Relaxed structures: P63/mmc AlTi4N3(0001) on P-62m Pd2Si(0001)

13 cells of AlTi4N3(0001) on 3 of Pd2Si(0001), with [2-750] along [1-100]; the film is strained by +4.3% and +4.3% in the plane and −2.5% along its normal. The learned potential PET-MAD placed the film on the substrate, for up to three pairs of terminations. DFT then relaxed up to 6 Å on each side of the interface, with the rest of the substrate held and the rest of the film rigid, and the same atoms of each slab alone.

The interface (13 Al, 39 N, 72 Pd, 36 Si and 52 Ti atoms), relaxed in r2SCAN+rVV10:
212
Lattice="0 11.1988 0 -9.6984 -5.5994 0 0 0 38.4" pbc="T T F"
Si -6.466 0.002 7.45
Si 0 0.002 7.45
Si -3.233 5.601 7.45
Pd -7.697 -2.128 7.579
Pd -4.004 0 7.576
Pd -7.698 2.133 7.577
Pd -1.232 2.133 7.577
Pd -4.464 3.471 7.579
Pd -7.237 5.6 7.576
Pd -0.771 5.6 7.576
Pd -4.465 7.732 7.577
Pd -1.231 9.07 7.579
Si -6.466 -3.731 9.034
Si -3.232 -1.864 9.038
Si -3.234 1.868 9.034
Si -6.465 3.735 9.038
Si 0 3.735 9.038
Si -0.001 7.467 9.034
Pd -8.834 -4.1 9.226
Pd -5.6 -1.497 9.227
Pd -8.194 0.002 9.229
Pd -1.729 0.002 9.229
Pd -5.601 1.499 9.226
Pd -8.833 4.103 9.227
Pd -2.368 4.103 9.227
Pd -4.961 5.601 9.229
Pd -2.368 7.099 9.226
Si -6.465 0 10.942
Si 0 0 10.942
Si -3.232 5.599 10.942
Pd -7.744 -2.21 10.957
Pd -3.911 0 10.956
Pd -7.745 2.211 10.957
Pd -1.28 2.211 10.957
Pd -4.511 3.389 10.957
Pd -7.144 5.6 10.956
Pd -0.679 5.6 10.956
Pd -4.512 7.81 10.957
Pd -1.278 8.988 10.957
Pd -8.842 -4.116 12.665
Si -6.466 -3.733 12.665
Si -3.233 -1.866 12.665
Pd -5.609 -1.483 12.665
Pd -8.178 0 12.665
Pd -1.712 0 12.665
Pd -5.609 1.483 12.665
Si -3.233 1.867 12.665
Si -6.466 3.733 12.665
Si 0 3.733 12.665
Pd -8.842 4.116 12.665
Pd -2.377 4.116 12.665
Pd -4.945 5.599 12.665
Pd -2.377 7.082 12.665
Si 0 7.466 12.665
Pd -7.737 -2.203 14.411
Si -6.466 0 14.411
Pd -3.922 0 14.411
Si 0 0 14.411
Pd -7.737 2.203 14.411
Pd -1.272 2.203 14.411
Pd -4.505 3.396 14.411
Pd -7.155 5.599 14.411
Si -3.233 5.599 14.411
Pd -0.689 5.599 14.411
Pd -4.505 7.802 14.411
Pd -1.272 8.996 14.411
Si -3.235 -1.865 16.115
Pd -5.629 -1.495 16.134
Pd -1.714 0.02 16.136
Pd -5.626 1.505 16.137
Si -9.671 1.857 16.09
Si -3.239 1.895 16.094
Si -6.468 3.733 16.088
Si -0.004 3.735 16.103
Pd -8.817 4.121 16.141
Pd -4.957 5.575 16.141
Pd -2.363 7.073 16.132
Si -6.488 7.443 16.093
Pd -8.879 -4.126 16.156
Pd -8.153 -0.026 16.16
Pd -2.372 4.152 16.162
Pd -3.97 0.042 17.79
Pd -4.512 7.749 17.795
Pd -1.22 9.014 17.791
Pd -7.733 -2.294 17.912
Si -6.412 -0.03 17.907
Si -0.058 -0.03 17.909
Pd -7.73 2.154 17.921
Pd -1.343 2.247 17.909
Pd -4.476 3.43 17.926
Pd -7.205 5.629 17.921
Si -3.238 5.667 17.909
Pd -0.622 5.663 17.907
Si -3.233 -1.861 19.186
Si -6.726 -3.823 19.63
Pd -5.528 -1.649 19.638
Pd -1.909 0.023 19.637
Si -9.488 1.699 19.623
Si -3.192 2.142 19.621
Si -6.471 3.737 19.567
Si -0.003 3.733 19.633
Pd -2.267 7.247 19.642
Pd -9.104 -4.218 19.718
Pd -7.968 -0.171 19.708
Pd -5.555 1.453 19.681
Pd -8.899 4.085 19.679
Pd -2.333 4.396 19.71
Pd -4.955 5.67 19.681
Ti -3.235 -1.861 21.846
Ti -7.075 2.033 21.769
Ti -4.692 4.068 21.769
Ti -7.65 5.119 21.768
Ti -8.401 -3.071 21.898
Ti -6.277 -0.919 21.895
Ti -9.305 -0.124 21.894
Ti -0.903 0.301 21.891
Ti -3.982 1.107 21.862
Ti -1.713 3.216 21.896
Ti -2.534 6.239 21.893
Ti -5.438 7.208 21.866
Ti -0.296 8.5 21.863
N -8.894 -4.846 22.944
N -6.682 -2.681 22.949
N -4.489 -0.586 22.909
N -7.527 0.335 22.942
N -2.232 1.529 22.95
N -5.258 2.419 22.894
N -8.224 3.345 22.893
N -3 4.529 22.944
N -5.939 5.451 22.895
N -0.809 6.767 22.949
N -3.722 7.621 22.912
N -1.513 9.781 22.909
N -0.011 3.739 22.984
Ti -4.975 -2.275 24.106
Ti -7.977 -1.406 24.132
Ti -2.73 -0.153 24.105
Ti -5.739 0.748 24.098
Ti -8.728 1.588 24.115
Ti -0.479 2.013 24.131
Ti -3.491 2.859 24.116
Ti -6.476 3.741 24.067
Ti -9.434 4.595 24.099
Ti -1.267 5.008 24.13
Ti -4.252 5.871 24.097
Ti -7.207 6.764 24.115
Ti -2.016 8.037 24.107
N -8.449 -3.15 25.346
N -3.241 -1.859 25.345
N -6.226 -0.989 25.342
N -9.221 -0.125 25.345
N -0.994 0.291 25.343
N -3.996 1.148 25.338
N -6.98 2.03 25.323
N -1.756 3.293 25.345
N -4.742 4.156 25.323
N -7.703 5.029 25.324
N -2.503 6.317 25.343
N -5.47 7.18 25.339
N -0.259 8.487 25.339
Ti -8.963 -4.873 26.541
Ti -6.725 -2.72 26.541
Ti -4.487 -0.566 26.541
Ti -7.471 0.295 26.541
Ti -2.249 1.587 26.541
Ti -5.233 2.449 26.541
Ti -8.217 3.31 26.541
Ti -0.011 3.741 26.541
Ti -2.995 4.603 26.541
Ti -5.979 5.464 26.541
Ti -0.757 6.756 26.541
Ti -3.741 7.618 26.541
Ti -1.503 9.771 26.541
N -4.982 -2.289 27.715
N -7.966 -1.427 27.715
N -2.744 -0.135 27.715
N -5.728 0.726 27.715
N -8.712 1.587 27.715
N -0.506 2.018 27.715
N -3.49 2.88 27.715
N -6.474 3.741 27.715
N -9.458 4.603 27.715
N -1.252 5.033 27.715
N -4.236 5.895 27.715
N -7.22 6.756 27.715
N -1.998 8.048 27.715
Ti -8.464 -3.15 28.816
Ti -3.242 -1.858 28.816
Ti -6.226 -0.996 28.816
Ti -9.21 -0.135 28.816
Ti -1.004 0.296 28.816
Ti -3.988 1.157 28.816
Ti -6.972 2.019 28.816
Ti -1.75 3.311 28.816
Ti -4.734 4.173 28.816
Ti -7.718 5.034 28.816
Ti -2.496 6.326 28.816
Ti -5.48 7.188 28.816
Ti -0.258 8.48 28.816
Al -8.956 -4.875 30.997
Al -6.718 -2.721 30.997
Al -4.48 -0.568 30.997
Al -7.464 0.294 30.997
Al -2.242 1.586 30.997
Al -5.226 2.447 30.997
Al -8.21 3.309 30.997
Al -0.004 3.74 30.997
Al -2.988 4.601 30.997
Al -5.972 5.462 30.997
Al -0.75 6.755 30.997
Al -3.734 7.616 30.997
Al -1.496 9.77 30.997

The strained slab of P63/mmc AlTi4N3(0001) alone (13 Al, 39 N and 52 Ti atoms), relaxed in r2SCAN+rVV10:
104
Lattice="0 11.1988 0 -9.6984 -5.5994 0 0 0 22.4" pbc="T T F"
Ti -8.466 -3.14 6.63
Ti -3.244 -1.848 6.63
Ti -6.228 -0.986 6.63
Ti -9.212 -0.125 6.63
Ti -1.006 0.306 6.63
Ti -3.99 1.167 6.63
Ti -6.974 2.029 6.63
Ti -1.752 3.321 6.63
Ti -4.736 4.182 6.63
Ti -7.72 5.044 6.63
Ti -2.498 6.336 6.63
Ti -5.482 7.197 6.63
Ti -0.26 8.49 6.63
N -8.965 -4.863 7.678
N -6.727 -2.709 7.678
N -4.489 -0.555 7.678
N -7.473 0.306 7.678
N -2.25 1.598 7.678
N -5.234 2.46 7.678
N -8.219 3.321 7.678
N -0.012 3.752 7.678
N -2.997 4.613 7.678
N -5.981 5.475 7.678
N -0.758 6.767 7.678
N -3.743 7.628 7.678
N -1.504 9.782 7.678
Ti -4.986 -2.278 8.88
Ti -7.97 -1.416 8.88
Ti -2.748 -0.124 8.88
Ti -5.732 0.737 8.88
Ti -8.716 1.599 8.88
Ti -0.51 2.03 8.88
Ti -3.494 2.891 8.88
Ti -6.478 3.752 8.88
Ti -9.462 4.614 8.88
Ti -1.256 5.045 8.88
Ti -4.24 5.906 8.88
Ti -7.224 6.768 8.88
Ti -2.002 8.06 8.88
N -8.469 -3.14 10.109
N -3.246 -1.847 10.109
N -6.231 -0.986 10.109
N -9.215 -0.124 10.109
N -1.008 0.306 10.109
N -3.992 1.168 10.109
N -6.977 2.029 10.109
N -1.754 3.321 10.109
N -4.739 4.183 10.109
N -7.723 5.044 10.109
N -2.5 6.336 10.109
N -5.484 7.198 10.109
N -0.262 8.49 10.109
Ti -8.968 -4.862 11.298
Ti -6.73 -2.709 11.298
Ti -4.492 -0.555 11.298
Ti -7.476 0.306 11.298
Ti -2.254 1.598 11.298
Ti -5.238 2.46 11.298
Ti -8.222 3.321 11.298
Ti -0.016 3.752 11.298
Ti -3 4.613 11.298
Ti -5.984 5.475 11.298
Ti -0.762 6.767 11.298
Ti -3.746 7.628 11.298
Ti -1.508 9.782 11.298
N -4.987 -2.278 12.471
N -7.971 -1.417 12.471
N -2.749 -0.125 12.471
N -5.733 0.737 12.471
N -8.717 1.598 12.471
N -0.511 2.029 12.471
N -3.495 2.89 12.471
N -6.479 3.752 12.471
N -9.463 4.613 12.471
N -1.257 5.044 12.471
N -4.241 5.905 12.471
N -7.225 6.767 12.471
N -2.003 8.059 12.471
Ti -8.469 -3.139 13.573
Ti -3.247 -1.847 13.573
Ti -6.231 -0.985 13.573
Ti -9.215 -0.124 13.573
Ti -1.009 0.307 13.573
Ti -3.993 1.168 13.573
Ti -6.977 2.03 13.573
Ti -1.755 3.322 13.573
Ti -4.739 4.183 13.573
Ti -7.723 5.045 13.573
Ti -2.501 6.337 13.573
Ti -5.485 7.198 13.573
Ti -0.263 8.491 13.573
Al -8.961 -4.864 15.754
Al -6.723 -2.711 15.754
Al -4.485 -0.557 15.754
Al -7.47 0.305 15.754
Al -2.247 1.597 15.754
Al -5.231 2.458 15.754
Al -8.216 3.32 15.754
Al -0.009 3.75 15.754
Al -2.993 4.612 15.754
Al -5.977 5.473 15.754
Al -0.755 6.765 15.754
Al -3.739 7.627 15.754
Al -1.501 9.78 15.754

The interface (13 Al, 39 N, 72 Pd, 36 Si and 52 Ti atoms), relaxed in r2SCAN+rVV10:
212
Lattice="0 11.1988 0 -9.6984 -5.5994 0 0 0 38.4" pbc="T T F"
Pd -8.812 -4.056 7.509
Pd -5.575 -1.54 7.508
Pd -8.248 -0.004 7.51
Pd -1.782 -0.004 7.51
Pd -5.579 1.543 7.509
Pd -8.808 4.059 7.508
Pd -2.342 4.059 7.508
Pd -5.015 5.595 7.51
Pd -2.346 7.143 7.509
Si -6.467 -3.732 7.779
Si -3.235 -1.866 7.804
Si -3.234 1.868 7.779
Si -6.468 3.733 7.804
Si -0.002 3.733 7.804
Si -0.002 7.467 7.779
Si -6.466 0 9.132
Si 0 0 9.132
Si -3.233 5.599 9.132
Pd -7.717 -2.179 9.24
Pd -3.952 0.008 9.239
Pd -7.731 2.173 9.238
Pd -1.265 2.173 9.238
Pd -4.484 3.42 9.24
Pd -7.185 5.607 9.239
Pd -0.719 5.607 9.239
Pd -4.498 7.773 9.238
Pd -1.252 9.019 9.24
Pd -8.848 -4.12 10.956
Si -6.467 -3.731 11.029
Si -9.697 -1.865 11.024
Si -3.232 -1.864 11.024
Pd -5.611 -1.476 10.956
Pd -8.171 0 10.957
Pd -1.705 0 10.957
Pd -5.615 1.479 10.956
Si -3.234 1.868 11.029
Si -6.464 3.735 11.024
Pd -8.844 4.123 10.956
Pd -2.378 4.123 10.956
Pd -4.938 5.599 10.957
Pd -2.382 7.078 10.956
Si -0.001 7.467 11.029
Pd -7.737 -2.203 12.696
Si -6.466 0 12.696
Pd -3.922 0 12.696
Si 0 0 12.696
Pd -7.737 2.203 12.696
Pd -1.272 2.203 12.696
Pd -4.505 3.396 12.696
Pd -7.155 5.599 12.696
Si -3.233 5.599 12.696
Pd -0.689 5.599 12.696
Pd -4.505 7.802 12.696
Pd -1.272 8.996 12.696
Pd -8.842 -4.116 14.442
Si -6.466 -3.733 14.442
Si -3.233 -1.866 14.442
Pd -5.609 -1.483 14.442
Pd -8.178 0 14.442
Pd -1.712 0 14.442
Pd -5.609 1.483 14.442
Si -3.233 1.867 14.442
Si -6.466 3.733 14.442
Si 0 3.733 14.442
Pd -8.842 4.116 14.442
Pd -2.377 4.116 14.442
Pd -4.945 5.599 14.442
Pd -2.377 7.082 14.442
Si 0 7.466 14.442
Pd -7.715 -2.231 16.131
Pd -3.933 0.062 16.139
Pd -1.318 2.199 16.133
Pd -0.671 5.643 16.14
Pd -4.546 7.765 16.142
Pd -1.212 8.974 16.141
Si -9.659 -5.513 16.192
Si -6.563 -0.004 16.194
Pd -7.823 2.146 16.236
Pd -4.412 3.347 16.237
Si -3.174 5.519 16.197
Pd -7.161 5.697 16.226
Si -3.231 9.33 17.641
Si -6.461 -3.679 17.79
Pd -5.58 -1.439 17.802
Pd -1.691 -0.05 17.804
Si -3.2 1.828 17.815
Pd -2.428 7.089 17.812
Si -0.048 7.45 17.819
Pd -5.659 1.452 17.916
Pd -8.832 4.178 17.905
Pd -4.901 5.571 17.897
Pd -8.921 -3.92 18.006
Pd -8.305 -0.165 18.02
Pd -2.164 4.078 18.017
Si -6.467 3.733 18.082
Si -0.002 3.723 19.468
Pd -3.933 -0.258 19.648
Pd -7.964 2.214 19.571
Pd -4.417 3.219 19.554
Pd -7.021 5.819 19.579
Pd -4.321 7.888 19.634
Pd -1.417 9.12 19.634
Pd -7.285 -2.298 19.688
Si -6.541 0.152 19.714
Pd -1.583 1.842 19.695
Si -3.333 5.46 19.701
Si -9.508 5.598 19.703
Pd -0.842 6.025 19.695
Ti -8.526 -3.264 21.726
Ti -9.07 -0.186 21.724
Ti -1.763 3.402 21.731
Ti -6.155 -1.08 21.843
Ti -1.064 0.252 21.844
Ti -3.976 1.187 21.758
Ti -6.895 1.947 21.832
Ti -4.703 4.222 21.828
Ti -7.769 4.976 21.826
Ti -5.51 7.126 21.763
Ti -0.194 8.427 21.762
Ti -3.227 9.314 21.767
Ti -2.458 6.371 21.851
N -7.939 -1.505 22.849
N -0.537 2.014 22.849
N -6.455 3.717 22.843
N -4.936 -2.355 22.873
N -2.777 -0.163 22.872
N -5.669 0.686 22.897
N -8.65 1.532 22.858
N -3.466 2.906 22.856
N -9.472 4.552 22.893
N -1.188 5.043 22.852
N -4.224 5.911 22.9
N -7.251 6.708 22.859
N -1.956 8.065 22.871
Ti -6.726 -2.761 24.032
Ti -9.684 -1.882 24.018
Ti -2.232 1.593 24.029
Ti -0.707 6.723 24.031
Ti -8.956 -4.905 24.063
Ti -4.451 -0.575 24.051
Ti -7.435 0.265 24.065
Ti -5.188 2.442 24.053
Ti -8.192 3.257 24.053
Ti -2.976 4.592 24.067
Ti -5.986 5.45 24.053
Ti -3.737 7.599 24.053
Ti -1.479 9.729 24.051
N -8.458 -3.178 25.267
N -6.204 -1.038 25.281
N -9.179 -0.171 25.267
N -0.997 0.278 25.279
N -3.967 1.138 25.279
N -6.946 1.988 25.278
N -1.724 3.298 25.266
N -4.711 4.155 25.278
N -7.707 5.007 25.278
N -2.464 6.308 25.281
N -5.466 7.158 25.279
N -0.233 8.451 25.277
N -3.223 9.317 25.288
Ti -4.962 -2.316 26.479
Ti -7.946 -1.455 26.479
Ti -2.723 -0.163 26.479
Ti -5.707 0.699 26.479
Ti -8.692 1.56 26.479
Ti -0.485 1.991 26.479
Ti -3.469 2.852 26.479
Ti -6.454 3.714 26.479
Ti -9.438 4.575 26.479
Ti -1.231 5.006 26.479
Ti -4.215 5.867 26.479
Ti -7.2 6.729 26.479
Ti -1.977 8.021 26.479
N -8.939 -4.899 27.653
N -6.701 -2.745 27.653
N -9.685 -1.884 27.653
N -4.463 -0.592 27.653
N -7.447 0.27 27.653
N -2.225 1.562 27.653
N -5.209 2.423 27.653
N -8.193 3.285 27.653
N -2.971 4.577 27.653
N -5.955 5.438 27.653
N -0.733 6.731 27.653
N -3.717 7.592 27.653
N -1.479 9.745 27.653
Ti -8.443 -3.176 28.754
Ti -6.205 -1.022 28.754
Ti -9.189 -0.161 28.754
Ti -0.982 0.27 28.754
Ti -3.966 1.131 28.754
Ti -6.951 1.993 28.754
Ti -1.728 3.285 28.754
Ti -4.713 4.146 28.754
Ti -7.697 5.008 28.754
Ti -2.474 6.3 28.754
Ti -5.458 7.161 28.754
Ti -0.236 8.454 28.754
Ti -3.22 9.315 28.754
Al -4.957 -2.312 30.935
Al -7.941 -1.45 30.935
Al -2.719 -0.158 30.935
Al -5.703 0.704 30.935
Al -8.687 1.565 30.935
Al -0.481 1.996 30.935
Al -3.465 2.857 30.935
Al -6.449 3.719 30.935
Al -9.433 4.58 30.935
Al -1.227 5.011 30.935
Al -4.211 5.872 30.935
Al -7.195 6.734 30.935
Al -1.973 8.026 30.935

The interface (13 Al, 39 N, 72 Pd, 36 Si and 52 Ti atoms), relaxed in r2SCAN+rVV10:
212
Lattice="0 11.1988 0 -9.6984 -5.5994 0 0 0 38.4" pbc="T T F"
Pd -8.812 -4.056 7.62
Pd -5.575 -1.54 7.619
Pd -8.248 -0.004 7.621
Pd -1.782 -0.004 7.621
Pd -5.579 1.543 7.62
Pd -8.808 4.059 7.619
Pd -2.342 4.059 7.619
Pd -5.015 5.595 7.621
Pd -2.346 7.143 7.62
Si -6.467 -3.732 7.89
Si -3.235 -1.866 7.915
Si -3.234 1.868 7.89
Si -6.468 3.733 7.915
Si -0.002 3.733 7.915
Si -0.002 7.467 7.89
Si -6.466 0 9.243
Si 0 0 9.243
Si -3.233 5.599 9.243
Pd -7.731 2.173 9.35
Pd -1.265 2.173 9.35
Pd -4.498 7.773 9.35
Pd -7.717 -2.179 9.352
Pd -3.952 0.008 9.35
Pd -4.484 3.42 9.352
Pd -7.185 5.607 9.35
Pd -0.719 5.607 9.35
Pd -1.252 9.019 9.352
Pd -8.848 -4.12 11.067
Si -6.467 -3.731 11.14
Si -9.697 -1.865 11.135
Si -3.232 -1.864 11.135
Pd -5.611 -1.476 11.067
Pd -8.171 0 11.068
Pd -1.705 0 11.068
Pd -5.615 1.479 11.067
Si -3.234 1.868 11.14
Si -6.464 3.735 11.135
Pd -8.844 4.123 11.067
Pd -2.378 4.123 11.067
Pd -4.938 5.599 11.068
Pd -2.382 7.078 11.067
Si -0.001 7.467 11.14
Pd -7.737 -2.203 12.807
Si -6.466 0 12.807
Pd -3.922 0 12.807
Si 0 0 12.807
Pd -7.737 2.203 12.807
Pd -1.272 2.203 12.807
Pd -4.505 3.396 12.807
Pd -7.155 5.599 12.807
Si -3.233 5.599 12.807
Pd -0.689 5.599 12.807
Pd -4.505 7.802 12.807
Pd -1.272 8.996 12.807
Pd -8.842 -4.116 14.553
Si -6.466 -3.733 14.553
Si -3.233 -1.866 14.553
Pd -5.609 -1.483 14.553
Pd -8.178 0 14.553
Pd -1.712 0 14.553
Pd -5.609 1.483 14.553
Si -3.233 1.867 14.553
Si -6.466 3.733 14.553
Si 0 3.733 14.553
Pd -8.842 4.116 14.553
Pd -2.377 4.116 14.553
Pd -4.945 5.599 14.553
Pd -2.377 7.082 14.553
Si 0 7.466 14.553
Pd -0.672 5.556 16.219
Pd -7.663 -2.284 16.335
Si -6.458 -0.018 16.294
Pd -3.943 0.028 16.288
Pd -7.767 2.198 16.274
Pd -1.215 2.19 16.306
Pd -4.568 3.446 16.291
Si -9.658 5.598 16.336
Pd -7.154 5.624 16.312
Si -3.274 5.595 16.256
Pd -4.538 7.83 16.285
Pd -1.225 8.995 16.297
Si -9.675 1.806 17.865
Si -3.294 1.897 17.865
Pd -2.366 4.144 17.947
Pd -2.34 6.992 17.925
Si -3.189 9.278 17.91
Si -9.695 -1.935 17.951
Pd -8.183 -0.086 17.96
Pd -1.773 -0.034 18.011
Pd -5.719 1.581 18.023
Si -6.45 3.837 18.023
Pd -5.534 -1.416 18.101
Pd -8.791 4.076 18.11
Pd -4.947 5.716 18.068
Pd -8.822 -4.163 18.168
Si -6.454 -3.649 18.167
Pd -1.449 2.127 19.686
Pd -4.446 3.519 19.719
Pd -1.259 8.767 19.658
Si -6.371 0.098 19.797
Si -3.163 5.636 19.769
Pd -4.228 7.968 19.793
Si -0.178 11.062 19.83
Pd -7.664 -2.106 19.853
Pd -4.013 0.577 19.941
Pd -7.086 5.541 19.922
Pd -8.293 1.719 19.954
Pd -0.679 4.868 20.143
Al -6.223 -3.376 21.522
Al -9.482 -2.66 21.593
Al -3.869 -1.276 21.619
Al -8.04 -0.313 21.62
Al -2.576 3.903 21.627
Al -0.421 6.966 21.604
Al -4.827 2.098 21.748
Al -7.636 3.314 21.696
Al -5.345 4.963 21.685
Al -2.104 1.002 21.763
Al -3.161 7.16 21.835
Al -8.572 5.883 21.893
Al -0.936 9.628 21.898
Ti -7.515 -1.893 23.834
Ti -0.75 4.653 23.767
Ti -5.252 0.28 23.864
Ti -8.251 1.198 23.881
Ti -0.07 1.575 23.941
Ti -6 3.3 23.94
Ti -3.765 5.462 23.932
Ti -6.738 6.303 23.896
Ti -4.553 8.472 23.894
Ti -2.3 -0.566 23.969
Ti -3.015 2.46 23.955
Ti -8.981 4.163 23.997
Ti -1.546 7.661 23.953
N -8.012 -3.587 24.985
N -5.79 -1.431 24.969
N -8.748 -0.555 24.971
N -0.552 -0.138 25.049
N -3.556 0.724 25.013
N -6.501 1.566 24.985
N -9.493 2.441 25.037
N -1.279 2.921 24.991
N -4.269 3.744 25.02
N -7.24 4.603 25.036
N -2.019 5.899 24.985
N -5.019 6.747 25.007
N -2.812 8.911 25.031
Ti -6.28 -3.148 26.169
Ti -9.262 -2.27 26.164
Ti -4.049 -0.993 26.184
Ti -7.011 -0.139 26.153
Ti -1.794 1.155 26.216
Ti -4.777 2.009 26.19
Ti -7.756 2.865 26.207
Ti -2.517 4.186 26.183
Ti -5.522 5.034 26.199
Ti -8.503 5.904 26.209
Ti -0.302 6.326 26.172
Ti -3.299 7.199 26.2
Ti -1.046 9.348 26.223
N -7.511 -1.858 27.397
N -2.289 -0.566 27.397
N -5.273 0.295 27.397
N -8.257 1.157 27.397
N -0.051 1.587 27.397
N -3.035 2.449 27.397
N -6.019 3.31 27.397
N -9.003 4.172 27.397
N -0.797 4.602 27.397
N -3.781 5.464 27.397
N -6.765 6.325 27.397
N -1.543 7.617 27.397
N -4.527 8.479 27.397
Ti -8.012 -3.582 28.615
Ti -5.774 -1.428 28.615
Ti -8.758 -0.567 28.615
Ti -0.551 -0.136 28.615
Ti -3.535 0.725 28.615
Ti -6.52 1.587 28.615
Ti -9.504 2.448 28.615
Ti -1.297 2.879 28.615
Ti -4.282 3.74 28.615
Ti -7.266 4.602 28.615
Ti -2.043 5.894 28.615
Ti -5.028 6.755 28.615
Ti -2.789 8.909 28.615
N -6.27 -3.152 29.794
N -9.254 -2.291 29.794
N -4.032 -0.999 29.794
N -7.016 -0.137 29.794
N -1.794 1.155 29.794
N -4.778 2.016 29.794
N -7.762 2.878 29.794
N -2.54 4.17 29.794
N -5.524 5.031 29.794
N -8.508 5.893 29.794
N -0.302 6.323 29.794
N -3.286 7.185 29.794
N -1.048 9.338 29.794
Ti -7.508 -1.863 30.85
Ti -2.286 -0.57 30.85
Ti -5.27 0.291 30.85
Ti -8.254 1.153 30.85
Ti -0.048 1.583 30.85
Ti -3.032 2.445 30.85
Ti -6.016 3.306 30.85
Ti -9 4.167 30.85
Ti -0.794 4.598 30.85
Ti -3.778 5.46 30.85
Ti -6.762 6.321 30.85
Ti -1.54 7.613 30.85
Ti -4.524 8.475 30.85

The strained slab of P63/mmc AlTi4N3(0001) alone (13 Al, 39 N and 52 Ti atoms), relaxed in r2SCAN+rVV10:
104
Lattice="0 11.1988 0 -9.6984 -5.5994 0 0 0 22.4" pbc="T T F"
Al -6.286 -3.166 6.649
Al -9.271 -2.304 6.648
Al -4.049 -1.012 6.649
Al -7.032 -0.15 6.649
Al -1.81 1.141 6.648
Al -4.795 2.002 6.648
Al -7.779 2.865 6.649
Al -2.556 4.157 6.649
Al -5.541 5.018 6.649
Al -8.525 5.879 6.649
Al -0.319 6.31 6.649
Al -3.303 7.172 6.648
Al -1.064 9.325 6.648
Ti -7.528 -1.872 8.813
Ti -2.306 -0.58 8.813
Ti -5.29 0.281 8.814
Ti -8.274 1.143 8.813
Ti -0.068 1.573 8.814
Ti -3.052 2.435 8.813
Ti -6.036 3.296 8.814
Ti -9.02 4.158 8.814
Ti -0.814 4.588 8.814
Ti -3.798 5.45 8.813
Ti -6.782 6.311 8.814
Ti -1.56 7.603 8.813
Ti -4.544 8.465 8.814
N -8.029 -3.595 9.924
N -5.791 -1.442 9.923
N -8.775 -0.58 9.924
N -0.568 -0.149 9.923
N -3.552 0.712 9.924
N -6.537 1.574 9.924
N -9.521 2.435 9.924
N -1.315 2.866 9.923
N -4.298 3.727 9.923
N -7.282 4.589 9.924
N -2.061 5.881 9.924
N -5.045 6.742 9.923
N -2.806 8.896 9.924
Ti -6.287 -3.161 11.114
Ti -9.271 -2.3 11.115
Ti -4.048 -1.008 11.115
Ti -7.033 -0.146 11.114
Ti -1.811 1.146 11.114
Ti -4.795 2.007 11.114
Ti -7.779 2.869 11.115
Ti -2.557 4.161 11.114
Ti -5.541 5.022 11.114
Ti -8.525 5.883 11.115
Ti -0.319 6.314 11.115
Ti -3.303 7.176 11.114
Ti -1.065 9.329 11.114
N -7.531 -1.871 12.302
N -2.309 -0.579 12.302
N -5.293 0.282 12.302
N -8.277 1.144 12.302
N -0.071 1.574 12.302
N -3.055 2.436 12.302
N -6.039 3.297 12.302
N -9.023 4.159 12.302
N -0.817 4.59 12.302
N -3.801 5.451 12.302
N -6.785 6.312 12.302
N -1.563 7.605 12.302
N -4.547 8.466 12.302
Ti -8.032 -3.595 13.52
Ti -5.794 -1.441 13.52
Ti -8.778 -0.58 13.52
Ti -0.572 -0.149 13.52
Ti -3.556 0.712 13.52
Ti -6.54 1.574 13.52
Ti -9.524 2.435 13.52
Ti -1.318 2.866 13.52
Ti -4.302 3.727 13.52
Ti -7.286 4.589 13.52
Ti -2.064 5.881 13.52
Ti -5.048 6.743 13.52
Ti -2.81 8.896 13.52
N -6.29 -3.165 14.699
N -9.274 -2.304 14.699
N -4.052 -1.012 14.699
N -7.036 -0.15 14.699
N -1.814 1.142 14.699
N -4.798 2.003 14.699
N -7.782 2.865 14.699
N -2.56 4.157 14.699
N -5.544 5.018 14.699
N -8.528 5.88 14.699
N -0.322 6.311 14.699
N -3.306 7.172 14.699
N -1.068 9.326 14.699
Ti -7.529 -1.875 15.755
Ti -2.306 -0.583 15.755
Ti -5.291 0.278 15.755
Ti -8.275 1.14 15.755
Ti -0.068 1.57 15.755
Ti -3.052 2.432 15.755
Ti -6.037 3.293 15.755
Ti -9.021 4.155 15.755
Ti -0.814 4.585 15.755
Ti -3.799 5.447 15.755
Ti -6.783 6.308 15.755
Ti -1.56 7.6 15.755
Ti -4.545 8.462 15.755
